Relaxed structures from a DFT study of S on Se's site in free-standing monolayer GaSe

They can include metastable forms and reference structures, such as a clean host or a free molecule. Learned potentials proposed many of the starting structures, and made any amorphous part.

A slab (Ga72SSe71, charge +2), relaxed in r2SCAN+rVV10:
144
Lattice="22.5035 0 0 -11.2517 19.4886 0 0 0 21" pbc="T T F"
Se 0.005 2.156 8.144
Se 3.772 2.155 8.131
Se 7.509 2.162 8.113
Se 11.253 2.168 8.123
Se 14.997 2.166 8.117
Se 18.737 2.159 8.14
Se -1.882 5.429 8.139
Se 1.885 5.426 8.149
Se 5.636 5.411 8.127
Se 9.379 5.403 8.135
Se 13.131 5.405 8.125
Se 16.873 5.415 8.107
Se -3.747 8.661 8.106
Se 0.004 8.674 8.107
Se 3.754 8.667 8.118
Se 7.497 8.658 8.146
Se 15.011 8.652 8.145
Se -1.87 11.9 8.137
Se 1.884 11.903 8.124
Se 5.627 11.907 8.124
Se 3.759 15.15 8.134
Se -7.501 15.161 8.123
Se 7.503 15.153 8.11
Se 11.254 15.157 8.109
Se -9.364 18.391 8.106
Se -5.616 18.403 8.102
Se -1.875 18.413 8.143
Se 1.877 18.409 8.144
Se 5.62 18.396 8.118
Se 9.373 18.388 8.119
Se 11.253 8.653 8.179
Se -5.622 11.903 8.153
Se 9.372 11.913 8.153
Se 13.129 11.912 8.168
Se -3.753 15.157 8.155
Se 0.005 15.152 8.171
Ga 1.897 3.246 9.249
Ga 20.618 3.252 9.244
Ga 11.26 19.454 9.25
Ga 7.491 0.007 9.286
Ga 11.254 0.014 9.288
Ga 15.011 0.007 9.284
Ga 5.65 3.248 9.283
Ga 9.377 3.235 9.293
Ga 13.126 3.241 9.291
Ga 16.855 3.26 9.279
Ga 0 6.524 9.269
Ga 3.777 6.513 9.283
Ga 7.509 6.488 9.292
Ga 11.257 6.464 9.292
Ga 15.003 6.478 9.289
Ga 18.728 6.509 9.281
Ga -5.609 9.728 9.291
Ga -1.876 9.729 9.286
Ga 1.879 9.741 9.287
Ga 9.363 9.746 9.291
Ga 13.143 9.737 9.29
Ga 5.617 9.751 9.293
Ga -7.49 13.008 9.29
Ga -3.74 12.984 9.288
Ga 0.012 12.967 9.287
Ga 3.756 12.982 9.29
Ga 7.485 13.002 9.291
Ga 11.244 13.011 9.289
Ga 1.897 16.243 9.286
Ga 5.638 16.232 9.284
Ga 9.375 16.219 9.281
Ga 13.123 16.232 9.282
Ga -5.636 16.255 9.285
Ga -1.878 16.251 9.286
Ga -7.488 19.467 9.271
Ga 7.493 19.467 9.268
Ga 0.008 0.008 11.689
Ga 7.488 0.008 11.719
Ga 11.254 0.014 11.725
Ga 15.013 0.008 11.717
Ga -1.848 3.23 11.688
Ga 1.862 3.226 11.693
Ga 5.635 3.247 11.717
Ga 9.373 3.235 11.726
Ga 13.129 3.241 11.724
Ga 16.869 3.259 11.713
Ga 0 6.521 11.707
Ga 3.769 6.501 11.718
Ga 7.506 6.486 11.726
Ga 11.257 6.463 11.73
Ga 15.006 6.477 11.723
Ga 18.737 6.497 11.714
Ga -5.606 9.725 11.725
Ga -1.875 9.726 11.718
Ga 1.878 9.738 11.719
Ga 5.615 9.747 11.726
Ga 9.362 9.747 11.732
Ga 13.144 9.737 11.732
Ga -7.492 13.011 11.727
Ga -3.74 12.984 11.725
Ga 0.012 12.966 11.725
Ga 3.756 12.982 11.724
Ga 7.487 13.005 11.726
Ga 11.244 13.014 11.726
Ga 1.898 16.243 11.725
Ga 5.64 16.234 11.717
Ga 9.381 16.232 11.714
Ga 13.116 16.245 11.715
Ga -5.639 16.257 11.719
Ga -1.879 16.251 11.726
Ga -7.491 19.468 11.705
Ga 7.496 19.469 11.704
S 0.002 2.157 12.625
Se 3.733 2.155 12.841
Se 18.775 2.159 12.824
Se -1.864 5.395 12.828
Se 1.866 5.393 12.823
Se 11.253 8.653 12.844
Se 0.006 15.152 12.84
Se 9.391 18.42 12.848
Se 7.494 2.161 12.895
Se 11.254 2.167 12.893
Se 15.014 2.165 12.884
Se 5.627 5.406 12.88
Se 9.376 5.402 12.886
Se 13.136 5.403 12.891
Se 16.883 5.409 12.893
Se -3.739 8.647 12.898
Se 15.014 8.649 12.873
Se 0.003 8.661 12.889
Se 3.746 8.654 12.89
Se 7.494 8.656 12.875
Se -5.622 11.903 12.863
Se -1.87 11.895 12.873
Se 1.884 11.899 12.887
Se 5.627 11.908 12.893
Se 9.373 11.917 12.866
Se 13.129 11.915 12.85
Se -7.508 15.174 12.882
Se -3.757 15.159 12.856
Se 3.763 15.153 12.874
Se 7.51 15.167 12.893
Se 11.253 15.168 12.894
Se -9.383 18.424 12.864
Se -5.628 18.409 12.893
Se -1.878 18.415 12.867
Se 1.882 18.411 12.864
Se 5.631 18.403 12.873

A slab (Ga72SSe71, charge +2), relaxed in r2SCAN+rVV10:
144
Lattice="22.5035 0 0 -11.2517 19.4886 0 0 0 21" pbc="T T F"
Se 0.001 2.165 8.078
Se 3.752 2.174 8.128
Se 18.752 2.157 8.124
Se 1.884 5.41 8.124
Se 5.631 5.416 8.126
Se 9.375 5.42 8.146
Se 7.507 8.655 8.149
Se 11.253 8.662 8.143
Se 14.997 8.668 8.147
Se -5.626 11.91 8.13
Se -1.879 11.92 8.143
Se 13.129 11.903 8.145
Se -3.742 15.149 8.146
Se 0.004 15.16 8.129
Se 3.748 15.166 8.143
Se 1.88 18.401 8.138
Se 5.623 18.405 8.123
Se 9.37 18.407 8.118
Se 7.5 2.176 8.169
Se 11.252 2.167 8.172
Se 15.002 2.159 8.16
Se -1.874 5.409 8.154
Se 13.121 5.418 8.167
Se 16.871 5.412 8.176
Se -3.759 8.669 8.173
Se 0 8.666 8.181
Se 3.758 8.654 8.167
Se 1.873 11.92 8.169
Se 5.628 11.91 8.179
Se 9.38 11.903 8.167
Se -7.501 15.147 8.174
Se 7.498 15.163 8.159
Se 11.247 15.154 8.168
Se -9.381 18.408 8.153
Se -5.622 18.404 8.187
Se -1.866 18.4 8.168
Ga 3.74 0.02 9.288
Ga 7.518 0.009 9.301
Ga 22.483 0.02 9.271
Ga 1.858 3.239 9.273
Ga 16.888 3.229 9.297
Ga 20.64 3.22 9.27
Ga 5.613 3.265 9.302
Ga 9.379 3.266 9.31
Ga 13.134 3.25 9.309
Ga -3.747 6.494 9.297
Ga 0.015 6.48 9.288
Ga 3.758 6.475 9.301
Ga 7.496 6.49 9.311
Ga 11.241 6.506 9.314
Ga 14.992 6.512 9.307
Ga 5.641 9.734 9.309
Ga 9.382 9.73 9.313
Ga 13.119 9.742 9.314
Ga -1.883 9.766 9.302
Ga 1.889 9.752 9.301
Ga 16.858 9.76 9.31
Ga -3.761 12.985 9.309
Ga -0.012 13.011 9.306
Ga 3.75 13.013 9.306
Ga 7.51 13 9.308
Ga 11.262 12.98 9.309
Ga 15.005 12.967 9.311
Ga -9.38 16.243 9.298
Ga -5.612 16.22 9.301
Ga -1.864 16.224 9.307
Ga 1.87 16.241 9.307
Ga 5.617 16.255 9.303
Ga 9.37 16.26 9.299
Ga 0.019 19.481 9.307
Ga 3.756 19.472 9.303
Ga 7.495 19.481 9.288
Ga 3.737 0.022 11.727
Ga 7.515 0.01 11.741
Ga -0.021 0.058 11.705
Ga -1.832 3.202 11.704
Ga 1.824 3.22 11.704
Ga 13.138 3.25 11.746
Ga 16.902 3.229 11.734
Ga 5.598 3.264 11.736
Ga 9.375 3.266 11.746
Ga -3.74 6.482 11.737
Ga 0.015 6.476 11.726
Ga 3.749 6.463 11.735
Ga 7.493 6.489 11.744
Ga 11.24 6.505 11.747
Ga 14.995 6.51 11.744
Ga 1.888 9.749 11.741
Ga 5.639 9.73 11.746
Ga 9.381 9.731 11.748
Ga 13.12 9.742 11.746
Ga -1.882 9.763 11.74
Ga 16.861 9.757 11.744
Ga -3.761 12.985 11.74
Ga -0.011 13.01 11.74
Ga 3.751 13.013 11.743
Ga 7.512 13.004 11.746
Ga 11.262 12.984 11.745
Ga 15.003 12.971 11.744
Ga -5.615 16.222 11.74
Ga -1.865 16.224 11.74
Ga 1.872 16.241 11.74
Ga -9.387 16.256 11.737
Ga 5.62 16.257 11.737
Ga 9.376 16.272 11.735
Ga 0.02 19.481 11.743
Ga 3.76 19.473 11.737
Ga 7.499 19.484 11.72
S -0.002 2.165 12.731
Se -5.632 18.41 12.846
Se 3.714 2.174 12.883
Se 7.486 2.175 12.876
Se 11.253 2.166 12.881
Se 15.018 2.158 12.882
Se 18.789 2.157 12.882
Se -1.857 5.377 12.854
Se 1.865 5.378 12.885
Se 5.621 5.411 12.917
Se 9.371 5.419 12.911
Se 13.125 5.417 12.889
Se 16.88 5.406 12.864
Se 3.75 8.642 12.876
Se -3.751 8.657 12.869
Se 0 8.654 12.852
Se 7.504 8.653 12.908
Se 11.253 8.662 12.917
Se 15 8.665 12.909
Se -5.625 11.91 12.922
Se -1.878 11.916 12.902
Se 1.873 11.916 12.877
Se 5.627 11.911 12.874
Se 9.38 11.907 12.889
Se 13.129 11.906 12.911
Se -7.508 15.16 12.869
Se -3.746 15.151 12.9
Se 0.004 15.16 12.918
Se 3.752 15.169 12.902
Se 7.505 15.176 12.883
Se 11.247 15.165 12.873
Se -9.4 18.44 12.857
Se -1.869 18.401 12.878
Se 1.885 18.403 12.907
Se 5.636 18.412 12.907
Se 9.388 18.439 12.889

A slab (Ga72SSe71, charge +1, net moment 1 μB), relaxed in r2SCAN+rVV10:
144
Lattice="22.5035 0 0 -11.2517 19.4886 0 0 0 21" pbc="T T F"
Se 0.004 2.157 8.119
Se 3.765 2.158 8.121
Se 7.506 2.165 8.126
Se 11.253 2.167 8.136
Se 15 2.164 8.124
Se 18.742 2.158 8.131
Se -1.88 5.422 8.145
Se 1.885 5.42 8.143
Se 5.635 5.412 8.126
Se 9.379 5.409 8.134
Se 13.128 5.41 8.132
Se 16.872 5.414 8.124
Se -3.751 8.664 8.121
Se 0.003 8.674 8.124
Se 3.755 8.664 8.128
Se 7.501 8.658 8.139
Se 15.006 8.658 8.136
Se -5.624 11.906 8.14
Se -1.872 11.907 8.129
Se 1.88 11.909 8.126
Se 5.627 11.908 8.134
Se -7.5 15.157 8.132
Se -3.75 15.154 8.146
Se 3.755 15.153 8.132
Se 7.502 15.155 8.126
Se 11.253 15.156 8.125
Se -9.368 18.396 8.108
Se -5.619 18.403 8.117
Se -1.873 18.408 8.146
Se 1.879 18.405 8.138
Se 5.621 18.399 8.116
Se 9.374 18.394 8.114
Se 11.253 8.656 8.155
Se 9.375 11.909 8.151
Se 13.13 11.908 8.153
Se 0.005 15.153 8.15
Ga 7.496 0.004 9.289
Ga 11.258 0.005 9.292
Ga 15.01 0 9.288
Ga 1.888 3.239 9.256
Ga 5.636 3.249 9.287
Ga 9.377 3.245 9.296
Ga 13.13 3.246 9.295
Ga 20.626 3.239 9.252
Ga 16.866 3.251 9.284
Ga 0.005 6.514 9.273
Ga 3.772 6.505 9.286
Ga 7.507 6.492 9.295
Ga 11.254 6.482 9.297
Ga 14.999 6.492 9.294
Ga 18.735 6.507 9.285
Ga -5.622 9.739 9.295
Ga -1.878 9.744 9.289
Ga 1.883 9.748 9.289
Ga 5.627 9.745 9.296
Ga 9.372 9.74 9.297
Ga 13.135 9.737 9.296
Ga -7.493 12.997 9.295
Ga -3.745 12.984 9.293
Ga 0.005 12.979 9.292
Ga 3.752 12.989 9.293
Ga 7.494 12.997 9.295
Ga 11.251 12.999 9.293
Ga -9.378 16.239 9.286
Ga -5.629 16.246 9.289
Ga -1.874 16.24 9.291
Ga 1.887 16.24 9.291
Ga 5.629 16.239 9.288
Ga 9.376 16.233 9.286
Ga -7.495 19.477 9.276
Ga 7.496 19.47 9.274
Ga 11.256 19.468 9.257
Ga 0.004 0.019 11.692
Ga 7.493 0.005 11.721
Ga 11.258 0.005 11.726
Ga 15.013 0.001 11.72
Ga -1.842 3.219 11.692
Ga 1.852 3.219 11.694
Ga 5.622 3.248 11.719
Ga 9.373 3.245 11.728
Ga 13.134 3.246 11.727
Ga 16.88 3.25 11.717
Ga 0.005 6.511 11.71
Ga 3.764 6.493 11.72
Ga 7.504 6.49 11.727
Ga 11.254 6.481 11.731
Ga 15.002 6.49 11.726
Ga 18.743 6.495 11.718
Ga -5.62 9.736 11.727
Ga -1.877 9.741 11.72
Ga 1.882 9.746 11.721
Ga 5.625 9.742 11.728
Ga 9.371 9.74 11.732
Ga 13.136 9.738 11.731
Ga -7.495 13 11.729
Ga -3.745 12.984 11.726
Ga 0.005 12.978 11.725
Ga 3.753 12.989 11.726
Ga 7.495 13.001 11.728
Ga 11.251 13.002 11.728
Ga -5.631 16.247 11.721
Ga -1.874 16.241 11.726
Ga 1.888 16.24 11.725
Ga 5.631 16.241 11.72
Ga 9.383 16.246 11.718
Ga -9.384 16.252 11.718
Ga -7.498 19.478 11.708
Ga 7.499 19.472 11.707
S 0.002 2.157 12.662
Se 18.779 2.158 12.844
Se -1.862 5.39 12.832
Se 1.866 5.388 12.836
Se 3.728 2.158 12.858
Se 7.491 2.164 12.887
Se 11.254 2.166 12.885
Se 15.015 2.163 12.884
Se 5.626 5.407 12.887
Se 9.376 5.408 12.891
Se 13.132 5.408 12.892
Se 16.882 5.408 12.884
Se -3.743 8.652 12.889
Se 0.003 8.662 12.877
Se 3.747 8.652 12.885
Se 7.498 8.656 12.887
Se 11.254 8.656 12.874
Se 15.009 8.655 12.887
Se -5.623 11.906 12.881
Se -1.872 11.903 12.886
Se 1.88 11.905 12.889
Se 5.626 11.908 12.888
Se 9.376 11.913 12.874
Se 13.129 11.911 12.871
Se -7.507 15.17 12.88
Se -3.754 15.156 12.869
Se 0.005 15.153 12.866
Se 3.759 15.156 12.883
Se 7.508 15.169 12.885
Se 11.253 15.167 12.886
Se -9.386 18.428 12.871
Se -5.63 18.409 12.885
Se -1.877 18.409 12.87
Se 1.883 18.407 12.876
Se 5.632 18.405 12.884
Se 9.392 18.426 12.863

A slab (Ga72SSe71, charge +1, net moment 1 μB), relaxed in r2SCAN+rVV10:
144
Lattice="22.5035 0 0 -11.2517 19.4886 0 0 0 21" pbc="T T F"
Se 0.001 2.164 8.088
Se 3.753 2.17 8.129
Se 18.752 2.16 8.132
Se -1.874 5.413 8.147
Se 1.88 5.412 8.13
Se 5.63 5.415 8.138
Se 9.377 5.417 8.148
Se 11.253 8.661 8.148
Se 15 8.664 8.148
Se -5.626 11.908 8.143
Se -1.876 11.915 8.142
Se 0.003 15.158 8.14
Se 3.75 15.162 8.146
Se -9.379 18.407 8.142
Se 1.878 18.404 8.144
Se 5.623 18.403 8.132
Se 9.373 18.404 8.123
Se 7.502 2.173 8.16
Se 11.253 2.168 8.159
Se 15.001 2.163 8.154
Se 13.124 5.416 8.155
Se 16.874 5.414 8.162
Se -3.754 8.666 8.159
Se 0 8.666 8.161
Se 3.755 8.658 8.164
Se 7.506 8.658 8.155
Se 1.874 11.916 8.16
Se 5.629 11.911 8.168
Se 9.379 11.907 8.158
Se 13.127 11.905 8.151
Se -7.503 15.152 8.169
Se -3.745 15.152 8.154
Se 7.501 15.16 8.15
Se 11.248 15.155 8.155
Se -5.623 18.405 8.172
Se -1.868 18.404 8.163
Ga 3.741 0.013 9.292
Ga 7.511 0.008 9.305
Ga 11.265 0 9.309
Ga 22.491 0.015 9.275
Ga -1.863 3.231 9.273
Ga 1.862 3.24 9.277
Ga 16.883 3.239 9.299
Ga 5.617 3.255 9.304
Ga 9.38 3.258 9.312
Ga 13.13 3.251 9.311
Ga -3.748 6.496 9.3
Ga 0.009 6.489 9.291
Ga 3.754 6.482 9.303
Ga 7.501 6.491 9.312
Ga 11.248 6.5 9.314
Ga 14.994 6.503 9.309
Ga 1.879 9.749 9.305
Ga 5.635 9.74 9.311
Ga 9.382 9.739 9.314
Ga 13.124 9.741 9.314
Ga 16.868 9.749 9.312
Ga -1.88 9.756 9.305
Ga -3.753 12.984 9.31
Ga -0.007 13 9.309
Ga 3.751 13.004 9.309
Ga 7.509 12.999 9.311
Ga 11.256 12.988 9.311
Ga 15.003 12.976 9.312
Ga -5.619 16.23 9.304
Ga -1.866 16.232 9.309
Ga 1.875 16.241 9.309
Ga 5.624 16.246 9.305
Ga 13.119 16.245 9.302
Ga 9.373 16.252 9.302
Ga 3.754 19.48 9.304
Ga 7.499 19.482 9.29
Ga 3.738 0.014 11.727
Ga 7.509 0.008 11.741
Ga 11.265 0.001 11.742
Ga -0.012 0.053 11.708
Ga -1.831 3.212 11.706
Ga 1.828 3.22 11.708
Ga 16.897 3.238 11.733
Ga 5.603 3.255 11.737
Ga 9.376 3.258 11.745
Ga 13.134 3.251 11.744
Ga -3.741 6.484 11.736
Ga 0.008 6.485 11.726
Ga 3.746 6.47 11.736
Ga 7.499 6.49 11.744
Ga 11.248 6.499 11.746
Ga 14.997 6.502 11.743
Ga 1.879 9.746 11.74
Ga 5.633 9.737 11.746
Ga 9.381 9.74 11.747
Ga 13.124 9.741 11.746
Ga 16.87 9.746 11.744
Ga -1.879 9.753 11.739
Ga -3.754 12.984 11.742
Ga -0.007 12.999 11.741
Ga 3.751 13.004 11.743
Ga 7.51 13.003 11.745
Ga 11.255 12.991 11.744
Ga 15.001 12.98 11.745
Ga -5.621 16.232 11.741
Ga -1.867 16.232 11.742
Ga 1.876 16.242 11.741
Ga 5.626 16.249 11.737
Ga 9.38 16.264 11.735
Ga 13.112 16.258 11.737
Ga 3.758 19.481 11.737
Ga 7.503 19.484 11.722
S -0.001 2.165 12.728
Se 3.716 2.17 12.886
Se 7.488 2.172 12.887
Se 11.254 2.167 12.895
Se 15.016 2.162 12.888
Se 18.787 2.16 12.877
Se -1.858 5.381 12.865
Se 1.862 5.381 12.883
Se 5.621 5.41 12.908
Se 9.375 5.416 12.91
Se 13.128 5.415 12.901
Se 16.882 5.408 12.879
Se 3.747 8.646 12.882
Se -3.747 8.653 12.885
Se -0.001 8.654 12.874
Se 7.503 8.656 12.904
Se 11.253 8.661 12.912
Se 15.002 8.662 12.907
Se -5.625 11.908 12.911
Se -1.876 11.911 12.906
Se 1.874 11.912 12.888
Se 5.628 11.912 12.886
Se 9.379 11.911 12.899
Se 13.127 11.908 12.907
Se -7.51 15.164 12.877
Se -3.748 15.154 12.896
Se 0.004 15.158 12.91
Se 3.754 15.165 12.901
Se 7.507 15.173 12.894
Se 11.248 15.165 12.89
Se -9.398 18.438 12.871
Se -5.633 18.411 12.865
Se -1.871 18.405 12.886
Se 1.882 18.406 12.903
Se 5.635 18.41 12.9
Se 9.391 18.436 12.888

A slab (Ga72SSe71), relaxed in r2SCAN+rVV10:
144
Lattice="22.5035 0 0 -11.2517 19.4886 0 0 0 21" pbc="T T F"
Se 0.001 2.166 8.093
Se 3.754 2.165 8.131
Se 15.002 2.167 8.148
Se 18.751 2.165 8.129
Se -1.875 5.417 8.129
Se 1.877 5.416 8.132
Se 5.628 5.415 8.147
Se 16.876 5.415 8.145
Se -3.751 8.662 8.149
Se 0.001 8.666 8.14
Se 3.752 8.662 8.15
Se -1.875 11.911 8.149
Se 1.876 11.911 8.149
Se -3.75 15.157 8.15
Se 3.75 15.157 8.148
Se 7.502 15.157 8.149
Se 11.253 15.156 8.146
Se -9.373 18.404 8.131
Se -5.622 18.404 8.14
Se -1.874 18.406 8.149
Se 1.874 18.406 8.148
Se 5.623 18.404 8.138
Se 9.376 18.404 8.13
Se 7.502 2.166 8.151
Se 11.252 2.167 8.153
Se 9.377 5.414 8.155
Se 13.127 5.414 8.154
Se 7.502 8.662 8.155
Se 11.252 8.662 8.157
Se 15.002 8.662 8.154
Se -5.626 11.91 8.154
Se 5.627 11.909 8.153
Se 9.377 11.909 8.155
Se 13.127 11.909 8.155
Se -7.501 15.157 8.15
Se 0 15.158 8.151
Ga 0.001 0.011 9.274
Ga 3.752 0 9.292
Ga 7.501 -0.001 9.307
Ga 11.252 0 9.31
Ga 15.004 -0.001 9.305
Ga 18.753 0 9.29
Ga -1.865 3.243 9.273
Ga 1.867 3.242 9.275
Ga 5.621 3.248 9.303
Ga 9.376 3.248 9.313
Ga 13.128 3.248 9.312
Ga 16.883 3.248 9.3
Ga -3.747 6.492 9.301
Ga 0 6.497 9.292
Ga 3.749 6.493 9.303
Ga 7.5 6.496 9.313
Ga 11.252 6.496 9.316
Ga 15.004 6.496 9.311
Ga -5.625 9.744 9.313
Ga -1.873 9.745 9.306
Ga 1.875 9.744 9.306
Ga 5.625 9.744 9.313
Ga 9.377 9.745 9.316
Ga 13.128 9.745 9.316
Ga -7.501 12.994 9.313
Ga -3.75 12.993 9.311
Ga 0 12.992 9.309
Ga 3.751 12.993 9.31
Ga 7.502 12.993 9.313
Ga 11.252 12.994 9.312
Ga -9.378 16.245 9.303
Ga -5.625 16.242 9.307
Ga -1.875 16.241 9.31
Ga 1.876 16.241 9.309
Ga 5.626 16.242 9.305
Ga 9.379 16.245 9.302
Ga 3.749 0.002 11.724
Ga 7.498 0 11.738
Ga 11.252 0 11.742
Ga 15.007 0 11.736
Ga 18.757 0.002 11.721
Ga 0.001 0.05 11.706
Ga -1.832 3.224 11.705
Ga 1.832 3.223 11.707
Ga 5.607 3.247 11.735
Ga 9.372 3.248 11.745
Ga 13.132 3.248 11.744
Ga 16.897 3.247 11.732
Ga -3.74 6.481 11.733
Ga 0 6.493 11.723
Ga 3.741 6.481 11.735
Ga 7.498 6.494 11.744
Ga 11.252 6.495 11.747
Ga 15.007 6.494 11.743
Ga -5.622 9.741 11.744
Ga -1.873 9.742 11.737
Ga 1.874 9.741 11.738
Ga 5.623 9.741 11.745
Ga 9.376 9.745 11.748
Ga 13.129 9.745 11.747
Ga -7.503 12.998 11.745
Ga -3.75 12.993 11.742
Ga 0 12.991 11.741
Ga 3.751 12.993 11.742
Ga 7.503 12.997 11.744
Ga 11.252 12.997 11.744
Ga -5.627 16.244 11.738
Ga -1.876 16.241 11.741
Ga 1.877 16.242 11.741
Ga 5.628 16.244 11.736
Ga -9.384 16.258 11.735
Ga 9.385 16.258 11.734
S -0.001 2.166 12.72
Se 3.717 2.165 12.882
Se 7.487 2.166 12.896
Se 11.252 2.165 12.901
Se 15.018 2.166 12.893
Se 18.787 2.165 12.878
Se -1.858 5.384 12.88
Se 1.858 5.384 12.88
Se 5.619 5.409 12.899
Se 9.374 5.413 12.905
Se 13.131 5.413 12.904
Se 16.886 5.409 12.896
Se -3.743 8.649 12.894
Se 3.744 8.649 12.896
Se 0 8.653 12.894
Se 7.499 8.66 12.905
Se 11.252 8.662 12.907
Se 15.005 8.659 12.904
Se -5.625 11.91 12.902
Se -1.875 11.907 12.9
Se 1.876 11.907 12.9
Se 5.626 11.91 12.902
Se 9.377 11.913 12.905
Se 13.127 11.913 12.905
Se -7.508 15.171 12.896
Se -3.753 15.16 12.9
Se 0.001 15.158 12.9
Se 3.754 15.16 12.899
Se 7.509 15.171 12.895
Se 11.252 15.167 12.898
Se -9.392 18.436 12.88
Se -5.632 18.41 12.895
Se -1.877 18.408 12.9
Se 1.879 18.408 12.899
Se 5.634 18.411 12.893
Se 9.393 18.436 12.879

A slab (Ga72SSe71), relaxed in r2SCAN+rVV10:
144
Lattice="22.5035 0 0 -11.2517 19.4886 0 0 0 21" pbc="T T F"
Se 0.004 2.164 8.089
Se 3.757 2.163 8.126
Se 7.504 2.165 8.15
Se 15.002 2.165 8.145
Se 18.752 2.164 8.123
Se -1.874 5.416 8.125
Se 1.878 5.416 8.131
Se 5.629 5.413 8.149
Se 16.876 5.415 8.139
Se -3.75 8.663 8.15
Se 0.002 8.667 8.141
Se -9.372 18.402 8.129
Se -5.62 18.402 8.147
Se 5.623 18.401 8.138
Se 9.377 18.403 8.131
Se 11.252 2.164 8.153
Se 9.377 5.414 8.154
Se 13.126 5.414 8.152
Se 3.753 8.662 8.154
Se 7.502 8.662 8.16
Se 11.251 8.663 8.159
Se 15.002 8.663 8.154
Se -5.625 11.91 8.157
Se -1.874 11.912 8.154
Se 1.877 11.91 8.157
Se 5.628 11.909 8.162
Se 9.377 11.91 8.161
Se 13.128 11.909 8.157
Se -7.499 15.156 8.153
Se -3.747 15.156 8.153
Se 0.002 15.156 8.157
Se 3.751 15.155 8.156
Se 7.503 15.155 8.153
Se 11.254 15.156 8.152
Se -1.872 18.403 8.151
Se 1.874 18.403 8.151
Ga 0.003 0.011 9.271
Ga 3.751 0 9.292
Ga 7.505 -0.001 9.309
Ga 11.252 -0.002 9.312
Ga 18.752 0 9.288
Ga -1.863 3.241 9.267
Ga 1.869 3.241 9.27
Ga 5.622 3.245 9.302
Ga 9.377 3.248 9.313
Ga 13.129 3.247 9.309
Ga 16.884 3.247 9.294
Ga -3.747 6.491 9.297
Ga 0.001 6.497 9.291
Ga 3.749 6.492 9.305
Ga 7.502 6.495 9.315
Ga 11.252 6.496 9.316
Ga 15.005 6.495 9.308
Ga -5.624 9.743 9.313
Ga -1.872 9.744 9.308
Ga 1.875 9.743 9.312
Ga 5.626 9.743 9.32
Ga 9.376 9.745 9.321
Ga 13.128 9.745 9.318
Ga -7.501 12.993 9.317
Ga -3.749 12.993 9.316
Ga 0.001 12.991 9.317
Ga 3.752 12.992 9.319
Ga 7.503 12.994 9.32
Ga 11.253 12.993 9.317
Ga -9.375 16.246 9.305
Ga -5.623 16.238 9.311
Ga -1.874 16.24 9.315
Ga 1.877 16.24 9.315
Ga 5.628 16.241 9.309
Ga 9.379 16.245 9.305
Ga 3.752 19.486 9.304
Ga 0.002 0.047 11.702
Ga 3.746 0.003 11.723
Ga 7.501 0 11.74
Ga 11.252 -0.001 11.743
Ga 15.007 -0.001 11.735
Ga 18.755 0.002 11.719
Ga -1.83 3.222 11.698
Ga 1.835 3.223 11.702
Ga 5.608 3.244 11.734
Ga 9.373 3.247 11.744
Ga 13.133 3.247 11.74
Ga 16.898 3.247 11.726
Ga -3.74 6.479 11.729
Ga 0 6.493 11.722
Ga 3.741 6.481 11.736
Ga 7.499 6.493 11.746
Ga 11.252 6.495 11.747
Ga 15.008 6.493 11.74
Ga -5.622 9.74 11.744
Ga -1.872 9.741 11.739
Ga 1.874 9.74 11.743
Ga 13.129 9.745 11.749
Ga -7.503 12.996 11.748
Ga -3.75 12.993 11.747
Ga 0.001 12.99 11.749
Ga 11.253 12.996 11.749
Ga -5.625 16.241 11.742
Ga -1.875 16.24 11.747
Ga 1.878 16.241 11.746
Ga 5.629 16.244 11.741
Ga -9.381 16.258 11.737
Ga 9.385 16.257 11.736
Ga 5.623 9.74 11.752
Ga 9.376 9.745 11.752
Ga 3.751 12.992 11.751
Ga 7.504 12.998 11.752
S 0.002 2.165 12.712
Se 3.717 2.165 12.881
Se 7.489 2.166 12.897
Se 11.254 2.166 12.9
Se 15.019 2.166 12.889
Se 18.788 2.166 12.873
Se -1.858 5.382 12.875
Se 1.857 5.383 12.877
Se 5.619 5.406 12.898
Se 9.375 5.412 12.906
Se 13.132 5.412 12.901
Se 16.886 5.408 12.893
Se -3.743 8.646 12.893
Se 3.744 8.647 12.902
Se 0 8.651 12.897
Se 7.5 8.658 12.909
Se 11.253 8.66 12.909
Se 15.006 8.658 12.903
Se -5.625 11.908 12.905
Se -1.875 11.905 12.905
Se 1.876 11.905 12.907
Se 5.627 11.909 12.91
Se 9.378 11.913 12.911
Se 13.128 11.911 12.909
Se -7.508 15.169 12.9
Se -3.752 15.159 12.907
Se 0.002 15.158 12.906
Se 3.755 15.16 12.906
Se 7.51 15.172 12.901
Se 11.254 15.168 12.899
Se -9.393 18.436 12.882
Se -5.634 18.411 12.892
Se -1.877 18.407 12.905
Se 1.879 18.409 12.901
Se 5.634 18.412 12.894
Se 9.393 18.438 12.877
